CsRbHfCl4Br2 (I-4m2)

CsRbHfCl4Br2 was built from Rb2TiCl4Br2 (Fmmm; itself a constructed crystal) by replacing Ti by Hf, then replacing 50% of the Rb by Cs in an ordered pattern.

Method
The geometry is from HSE06 (our DFT code, 420 eV cutoff) under symmetry constraints. Values from r2SCAN (our DFT code), the machine-learned potential SevenNet-l3i5 and r2SCAN+rVV10 (our DFT code) follow a separate relaxation.

Computing times, on virtual CPUs of a shared Intel Xeon server
Method | k-points | One run
HSE06 (our DFT code) | 4×4×4 | 6.9 min on 2 CPUs
r2SCAN (our DFT code) | 4×4×4 | 3.3 min on 1 CPU
r2SCAN+rVV10 (our DFT code) | 4×4×4 | 2.1 min on 1 CPU
r2SCAN-L (VASP) | 4×4×4 | not given
r2SCAN0 (VASP) | 2×2×2 | not given
HSE06+BSE (VASP) | 4×4×4 | not given
SevenNet-l3i5 | n/a | under 1 s on 1 CPU
One run is the wall time to compute the 9-atom cell from scratch, at fixed geometry with those k-points, plus any analysis of its bands, orbitals and charges, which differs between methods. Semilocal runs correct the energies, forces and stresses of r2SCAN0 (VASP) for a coarse k-mesh, and a single run's time leaves them out. The time of a method with +BSE in its name includes its semilocal bands and screening, but not the run whose gap it borrows.

The formation energy's elemental references include the Br2 molecule.

Properties
Property | Method and value
Band gap (eV) | HSE06 gives 4.98, r2SCAN gives 4.08, r2SCAN+rVV10 gives 3.99
Formation energy (eV/atom) | HSE06 gives −2.067, r2SCAN gives −2.218, SevenNet-l3i5 gives −1.954, r2SCAN+rVV10 gives −2.290
Volume per atom (Å³) | HSE06 gives 34.20, r2SCAN gives 32.52, SevenNet-l3i5 gives 35.01, r2SCAN+rVV10 gives 30.81

In HSE06 the gap is nearly direct. LDA in the program VASP disagrees on the volume per atom, giving 28.33 Å³. Excitons were added by the Bethe-Salpeter equation (HSE06+BSE, in VASP), on PBEsol bands moved rigidly to the gap of HSE06. In tests, such excitons' binding energies lay up to 35% above those of published calculations. The ions are held still. In a polar crystal their screening weakens the real binding, at times severalfold if it is well under 1 eV. The equation's k-mesh and limited bands can put its refractive index 5% off, or 10% near the absorption edge. HSE06's gap is often 1 to 3 eV too narrow in a wide-gap crystal, and about 1 eV in a thin film, which puts the excitons too low by as much, and an index up to 15% too high. In HSE06+BSE, the lowest direct exciton's binding energy is 1.73 eV, the lowest bright exciton's energy is 3.53 eV and the mean refractive index at 589 nm is 1.90. The binding energy counts from the smallest direct gap, and that exciton is dark or weak.

Stability
At 0 K, HSE06 finds a vibration that is very soft or unstable, though r2SCAN finds no imaginary vibration at the zone centre.

Structure
Tetragonal, I-4m2 (No. 119), with a = 7.580 Å, c = 10.713 Å
Cl 8g (0.229, 0.229, 0)
Hf 2a (0, 0, 0)
Br 4e (0, 0, 0.2453)
Cs 2c (0, 1/2, 1/4)
Rb 2d (1/2, 0, 1/4)

Hf has 2 Br at 2.63 and 4 Cl at 2.45 Å.